Relaxed structures: P63/mmc WS2(0001) on F-43m GaN(110)

8 cells of WS2(0001) on 5 of GaN(110), with [11-20] along [1-10]; the film is strained by +2.5% and +0.4% in the plane and −0.1% along its normal. The learned potential PET-MAD placed the film on the substrate, for up to three pairs of terminations. DFT then relaxed up to 6 Å on each side of the interface, with the rest of the substrate held and the rest of the film rigid, and the same atoms of each slab alone.

The interface (60 Ga, 60 N, 64 S and 32 W atoms), relaxed in r2SCAN+rVV10:
216
Lattice="3.1795 0 0 0 22.4826 0 0 0 56" pbc="T T F"
N 0.003 3.362 7.032
N 0.003 7.858 7.032
N 0.003 12.355 7.032
N 0.003 16.851 7.032
N 0.003 21.348 7.032
Ga 1.592 2.466 7.26
Ga 1.592 6.962 7.26
Ga 1.592 11.459 7.26
Ga 1.592 15.955 7.26
Ga 1.592 20.452 7.26
Ga 0.002 0.015 8.59
N 1.591 1.116 8.63
Ga 0.002 4.512 8.59
N 1.591 5.612 8.63
Ga 0.002 9.008 8.59
N 1.591 10.109 8.63
Ga 0.002 13.505 8.59
N 1.591 14.605 8.63
Ga 0.002 18.001 8.59
N 1.591 19.102 8.63
Ga 1.591 2.258 10.242
N 0.001 3.382 10.215
Ga 1.591 6.754 10.242
N 0.001 7.878 10.215
Ga 1.591 11.251 10.242
N 0.001 12.375 10.215
Ga 1.591 15.747 10.242
N 0.001 16.872 10.215
Ga 1.591 20.244 10.242
N 0.001 21.368 10.215
Ga 0 0 11.808
N 1.59 1.124 11.808
Ga 0 4.497 11.808
N 1.59 5.621 11.808
Ga 0 8.993 11.808
N 1.59 10.117 11.808
Ga 0 13.49 11.808
N 1.59 14.614 11.808
Ga 0 17.986 11.808
N 1.59 19.11 11.808
Ga 1.59 2.248 13.398
N 0 3.372 13.398
Ga 1.59 6.745 13.398
N 0 7.869 13.398
Ga 1.59 11.241 13.398
N 0 12.365 13.398
Ga 1.59 15.738 13.398
N 0 16.862 13.398
Ga 1.59 20.234 13.398
N 0 21.358 13.398
Ga 0 0 14.988
N 1.59 1.124 14.988
Ga 0 4.497 14.988
N 1.59 5.621 14.988
Ga 0 8.993 14.988
N 1.59 10.117 14.988
Ga 0 13.49 14.988
N 1.59 14.614 14.988
Ga 0 17.986 14.988
N 1.59 19.11 14.988
Ga 1.59 2.248 16.577
N 0 3.372 16.577
Ga 1.59 6.745 16.577
N 0 7.869 16.577
Ga 1.59 11.241 16.577
N 0 12.365 16.577
Ga 1.59 15.738 16.577
N 0 16.862 16.577
Ga 1.59 20.234 16.577
N 0 21.358 16.577
Ga 0 0 18.167
N 1.59 1.124 18.167
Ga 0 4.497 18.167
N 1.59 5.621 18.167
Ga 0 8.993 18.167
N 1.59 10.117 18.167
Ga 0 13.49 18.167
N 1.59 14.614 18.167
Ga 0 17.986 18.167
N 1.59 19.11 18.167
N 3.174 16.858 19.749
Ga 1.593 2.243 19.757
N 0.004 3.366 19.75
Ga 1.592 6.745 19.753
N 0.002 7.868 19.753
Ga 1.587 11.239 19.755
N 3.175 12.361 19.751
Ga 1.584 15.735 19.752
Ga 1.588 20.237 19.753
N 3.179 21.359 19.754
Ga 0.005 0.005 21.332
N 1.597 1.127 21.344
Ga 0.012 4.499 21.32
N 1.601 5.622 21.332
Ga 0 9.004 21.324
N 1.587 10.127 21.343
Ga 3.165 13.489 21.325
N 1.575 14.611 21.332
Ga 3.168 17.998 21.314
N 1.58 19.119 21.334
N 0.031 3.359 22.933
Ga 1.614 6.756 22.949
N 0.02 7.853 22.926
N 3.157 12.354 22.945
Ga 1.55 15.749 22.944
N 3.141 16.844 22.912
N 3.175 21.344 22.945
Ga 1.621 2.256 22.97
Ga 1.571 11.251 22.976
Ga 1.581 20.244 22.963
Ga 0.034 0.199 24.34
Ga 0.052 4.707 24.306
Ga 3.175 9.178 24.321
Ga 3.12 13.71 24.317
Ga 3.141 18.168 24.301
N 1.623 1.113 24.522
N 1.645 5.616 24.505
N 1.587 10.088 24.517
N 1.529 14.622 24.508
N 1.548 19.075 24.5
S 2.283 2.608 27.362
S 0.677 5.38 27.401
S 2.307 8.21 27.363
S 0.715 11.032 27.384
S 2.34 13.805 27.401
S 0.724 16.652 27.362
S 2.319 19.446 27.401
S 0.682 22.245 27.373
W 0.692 1.652 28.904
W 2.273 4.451 28.949
W 0.707 7.259 28.917
W 2.305 10.081 28.924
W 2.319 15.696 28.912
W 0.726 18.51 28.943
W 2.285 21.307 28.932
W 0.738 12.877 28.954
S 2.281 2.573 30.468
S 0.687 5.405 30.49
S 2.3 8.204 30.461
S 0.719 11.006 30.487
S 2.329 13.839 30.487
S 0.727 16.63 30.466
S 2.311 19.451 30.495
S 0.692 22.268 30.465
S 0.71 1.612 33.584
S 2.299 4.422 33.584
S 0.71 7.232 33.584
S 2.299 10.043 33.584
S 0.71 12.853 33.584
S 2.299 15.663 33.584
S 0.71 18.474 33.584
S 2.299 21.284 33.584
W 2.3 2.554 35.135
W 0.71 5.364 35.135
W 2.3 8.174 35.135
W 0.71 10.985 35.135
W 2.3 13.795 35.135
W 0.71 16.605 35.135
W 2.3 19.416 35.135
W 0.71 22.226 35.135
S 0.709 1.612 36.686
S 2.299 4.422 36.686
S 0.709 7.232 36.686
S 2.299 10.043 36.686
S 0.709 12.853 36.686
S 2.299 15.663 36.686
S 0.709 18.474 36.686
S 2.299 21.284 36.686
S 2.299 2.555 39.789
S 0.709 5.366 39.789
S 2.299 8.176 39.789
S 0.709 10.986 39.789
S 2.299 13.797 39.789
S 0.709 16.607 39.789
S 2.299 19.417 39.789
S 0.709 22.228 39.789
W 0.709 1.613 41.337
W 2.299 4.424 41.337
W 0.709 7.234 41.337
W 2.299 10.044 41.337
W 0.709 12.855 41.337
W 2.299 15.665 41.337
W 0.709 18.475 41.337
W 2.299 21.286 41.337
S 2.3 2.556 42.886
S 0.71 5.366 42.886
S 2.3 8.177 42.886
S 0.71 10.987 42.886
S 2.3 13.797 42.886
S 0.71 16.608 42.886
S 2.3 19.418 42.886
S 0.71 22.228 42.886
S 0.713 1.609 45.941
S 2.303 4.42 45.941
S 0.713 7.23 45.941
S 2.303 10.04 45.941
S 0.713 12.851 45.941
S 2.303 15.661 45.941
S 0.713 18.471 45.941
S 2.303 21.282 45.941
W 2.302 2.553 47.491
W 0.712 5.364 47.491
W 2.302 8.174 47.491
W 0.712 10.984 47.491
W 2.302 13.795 47.491
W 0.712 16.605 47.491
W 2.302 19.415 47.491
W 0.712 22.226 47.491
S 0.713 1.611 49.042
S 2.303 4.421 49.042
S 0.713 7.232 49.042
S 2.303 10.042 49.042
S 0.713 12.852 49.042
S 2.303 15.663 49.042
S 0.713 18.473 49.042
S 2.303 21.284 49.042

The strained slab of P63/mmc WS2(0001) alone (64 S and 32 W atoms), relaxed in r2SCAN+rVV10:
96
Lattice="3.1795 0 0 0 22.4826 0 0 0 35.84" pbc="T T F"
S 2.297 2.579 7.115
S 0.707 5.389 7.115
S 2.296 8.2 7.116
S 0.706 11.01 7.115
S 2.297 13.82 7.115
S 0.707 16.63 7.115
S 2.297 19.441 7.115
S 0.707 22.252 7.116
W 0.706 1.637 8.666
W 2.296 4.448 8.665
W 0.706 7.258 8.665
W 2.296 10.068 8.665
W 0.706 12.879 8.665
W 2.296 15.689 8.666
W 0.706 18.499 8.665
W 2.296 21.309 8.665
S 2.296 2.581 10.216
S 0.706 5.391 10.215
S 2.295 8.201 10.216
S 0.706 11.012 10.216
S 2.296 13.821 10.216
S 0.707 16.632 10.216
S 2.296 19.442 10.215
S 0.706 22.253 10.216
S 0.704 1.639 13.267
S 2.294 4.45 13.267
S 0.704 7.26 13.267
S 2.294 10.07 13.267
S 0.704 12.881 13.267
S 2.294 15.691 13.267
S 0.704 18.501 13.267
S 2.294 21.312 13.267
W 2.294 2.581 14.818
W 0.705 5.392 14.818
W 2.294 8.202 14.818
W 0.705 11.012 14.818
W 2.294 13.823 14.818
W 0.705 16.633 14.818
W 2.294 19.443 14.818
W 0.705 22.254 14.818
S 0.703 1.639 16.369
S 2.293 4.45 16.369
S 0.703 7.26 16.369
S 2.293 10.07 16.369
S 0.703 12.881 16.369
S 2.293 15.691 16.369
S 0.703 18.501 16.369
S 2.293 21.312 16.369
S 2.293 2.583 19.471
S 0.704 5.393 19.471
S 2.293 8.204 19.471
S 0.704 11.014 19.471
S 2.293 13.824 19.471
S 0.704 16.635 19.471
S 2.293 19.445 19.471
S 0.704 22.255 19.471
W 0.704 1.641 21.02
W 2.293 4.451 21.02
W 0.704 7.262 21.02
W 2.293 10.072 21.02
W 0.704 12.882 21.02
W 2.293 15.693 21.02
W 0.704 18.503 21.02
W 2.293 21.313 21.02
S 2.294 2.584 22.569
S 0.704 5.394 22.569
S 2.294 8.204 22.569
S 0.704 11.014 22.569
S 2.294 13.825 22.569
S 0.704 16.635 22.569
S 2.294 19.445 22.569
S 0.704 22.256 22.569
S 0.707 1.637 25.624
S 2.297 4.447 25.624
S 0.707 7.258 25.624
S 2.297 10.068 25.624
S 0.707 12.878 25.624
S 2.297 15.689 25.624
S 0.707 18.499 25.624
S 2.297 21.309 25.624
W 2.296 2.581 27.174
W 0.707 5.391 27.174
W 2.296 8.201 27.174
W 0.707 11.012 27.174
W 2.296 13.822 27.174
W 0.707 16.633 27.174
W 2.296 19.443 27.174
W 0.707 22.253 27.174
S 0.707 1.639 28.725
S 2.297 4.449 28.725
S 0.707 7.26 28.725
S 2.297 10.07 28.725
S 0.707 12.88 28.725
S 2.297 15.69 28.725
S 0.707 18.501 28.725
S 2.297 21.311 28.725
